Relaxed crystal structures

Ge3O5(OH)2 (C2), relaxed in r2SCAN+rVV10:
{"group": "C2", "cell": {"a": 23.214, "b": 2.882, "c": 6.169, "beta": 94.61}, "sites": [["Ge", "2a", 0, 0.4998, 0], ["Ge", "2b", 0, 0, 0.5], ["Ge", "4c", 0.133, -0.0013, 0.051], ["Ge", "4c", 0.135, 0.5002, 0.554], ["O", "4c", 0.0038, -0.0002, 0.8073], ["O", "4c", 0.0524, 0.5, 0.5035], ["O", "4c", 0.0817, 0.4994, 0.0508], ["O", "4c", 0.1262, 0.0019, 0.7462], ["O", "4c", 0.1408, -0.0012, 0.3564], ["O", "4c", 0.188, 0.4972, 0.0479], ["O", "4c", 0.213, 0.4808, 0.6419], ["H", "4c", 0.2054, 0.4943, 0.9011], ["H", "4c", 0.2318, 0.7692, 0.6059]]}

Ge5O8(OH)4 (P-1), relaxed in r2SCAN+rVV10:
{"group": "P-1", "cell": {"a": 4.48, "b": 2.879, "c": 13.532, "alpha": 96.47, "beta": 89, "gamma": 90.46}, "sites": [["Ge", "1a", 0, 0, 0], ["Ge", "2i", 0.4914, 0.5854, 0.1613], ["Ge", "2i", 0.9848, 0.1692, 0.3227], ["O", "2i", 0.3093, 0.0503, 0.096], ["O", "2i", 0.8103, 0.5341, 0.0652], ["O", "2i", 0.6754, 0.1204, 0.2268], ["O", "2i", 0.1737, 0.6351, 0.2571], ["O", "2i", 0.2457, 0.2288, 0.4266], ["O", "2i", 0.7734, 0.7047, 0.3852], ["H", "2i", 0.3833, 0.4802, 0.4142], ["H", "2i", 0.7933, 0.742, 0.4611]]}

Ge6O11(TeO3) (P21), relaxed in r2SCAN+rVV10:
{"group": "P2_1", "cell": {"a": 5.752, "b": 4.454, "c": 16.752, "beta": 94.92}, "sites": [["Te", "2a", 0.7403, 0.4825, 0.4612], ["Ge", "2a", 0.8909, 0.0001, 0.0654], ["Ge", "2a", 0.3918, 0.0002, 0.0654], ["Ge", "2a", 0.6742, 0.4996, 0.1967], ["Ge", "2a", 0.174, 0.5028, 0.196], ["Ge", "2a", 0.9654, -0.0035, 0.3275], ["Ge", "2a", 0.4483, -0.0035, 0.3275], ["O", "2a", 0.6286, 0.1928, 0.0142], ["O", "2a", 0.1286, 0.1933, 0.0146], ["O", "2a", 0.6541, 0.8068, 0.1162], ["O", "2a", 0.154, 0.8074, 0.1163], ["O", "2a", 0.9105, 0.306, 0.1457], ["O", "2a", 0.4123, 0.306, 0.1457], ["O", "2a", 0.9359, 0.698, 0.246], ["O", "2a", 0.4371, 0.698, 0.246], ["O", "2a", 0.6951, 0.1955, 0.2806], ["O", "2a", 0.1943, 0.2086, 0.2771], ["O", "2a", 0.7185, 0.7773, 0.3742], ["O", "2a", 0.2195, 0.8071, 0.3778], ["O", "2a", 0.9738, 0.2555, 0.4192], ["O", "2a", 0.4858, 0.2555, 0.4192]]}

GeO(OH)2 (P21), relaxed in r2SCAN+rVV10:
{"group": "P2_1", "cell": {"a": 2.899, "b": 4.577, "c": 6.854, "beta": 92.19}, "sites": [["Ge", "2a", 0.2628, 0, 0.156], ["O", "2a", 0.7503, 0.1785, 0.0237], ["O", "2a", 0.2851, 0.274, 0.3525], ["O", "2a", 0.7791, 0.8005, 0.2802], ["H", "2a", 0.536, 0.4067, 0.3243], ["H", "2a", 0.7794, 0.8021, 0.4294]]}

GeTa2O6 (Cc), relaxed in r2SCAN+rVV10:
{"group": "Cc", "cell": {"a": 16.826, "b": 4.84, "c": 5.519, "beta": 89.81}, "sites": [["Ge", "4a", 0.994, 0.1949, 0.22], ["Ta", "4a", 0.3305, 0.2532, 0.3447], ["Ta", "4a", 0.6667, 0.2549, 0.1844], ["O", "4a", 0.4323, 0.4229, 0.4199], ["O", "4a", 0.5698, 0.4258, 0.1357], ["O", "4a", 0.3595, 0.0459, 0.0769], ["O", "4a", 0.6429, 0.0473, 0.4612], ["O", "4a", 0.2198, 0.0661, 0.3714], ["O", "4a", 0.7834, 0.0656, 0.1689]]}

GeTa2O6 (C2/c), relaxed in PBEsol:
{"group": "C2/c", "cell": {"a": 17.912, "b": 4.846, "c": 5.526, "beta": 107.42}, "sites": [["Ge", "4e", 0, 0.8129, 0.25], ["Ta", "8f", 0.3309, 0.2563, 0.417], ["O", "8f", 0.4318, 0.4153, 0.5307], ["O", "8f", 0.3561, 0.0457, 0.168], ["O", "8f", 0.2182, 0.0643, 0.3215]]}

GeTa2O6 (C2/c), relaxed in r2SCAN+rVV10:
{"group": "C2/c", "cell": {"a": 17.986, "b": 4.823, "c": 5.521, "beta": 108.15}, "sites": [["Ge", "4e", 0, 0.8108, 0.25], ["Ta", "8f", 0.3314, 0.2568, 0.421], ["O", "8f", 0.4319, 0.4187, 0.5363], ["O", "8f", 0.3559, 0.0461, 0.172], ["O", "8f", 0.2181, 0.0645, 0.3199]]}

GeNb2O6 (C2/c), relaxed in PBEsol:
{"group": "C2/c", "cell": {"a": 17.861, "b": 4.858, "c": 5.533, "beta": 107.3}, "sites": [["Ge", "4e", 0, 0.8153, 0.25], ["Nb", "8f", 0.3306, 0.2594, 0.4061], ["O", "8f", 0.4319, 0.4139, 0.5301], ["O", "8f", 0.356, 0.0451, 0.1678], ["O", "8f", 0.2182, 0.0648, 0.3207]]}

GeTa2O6 (P-1), relaxed in r2SCAN+rVV10:
{"group": "P-1", "cell": {"a": 5.533, "b": 9.271, "c": 9.625, "alpha": 105.02, "beta": 90.01, "gamma": 106.43}, "sites": [["Ge", "2i", 0.2014, 0.4888, 0.1515], ["Ge", "2i", 0.2995, 0.512, 0.6562], ["Ta", "2i", 0.2321, 0.1586, 0.2878], ["Ta", "2i", 0.2431, 0.1666, 0.7869], ["Ta", "2i", 0.2619, 0.8348, 0.4546], ["Ta", "2i", 0.2631, 0.8401, 0.9575], ["O", "2i", 0.0327, 0.2114, 0.9511], ["O", "2i", 0.034, 0.2136, 0.4485], ["O", "2i", 0.118, 0.9384, 0.8284], ["O", "2i", 0.1162, 0.9359, 0.3274], ["O", "2i", 0.1633, 0.6359, 0.8194], ["O", "2i", 0.1955, 0.6391, 0.3266], ["O", "2i", 0.3063, 0.3622, 0.7563], ["O", "2i", 0.3354, 0.3629, 0.2523], ["O", "2i", 0.3813, 0.0609, 0.1087], ["O", "2i", 0.3844, 0.0648, 0.6101], ["O", "2i", 0.4655, 0.784, 0.0897], ["O", "2i", 0.4678, 0.7911, 0.5975]]}
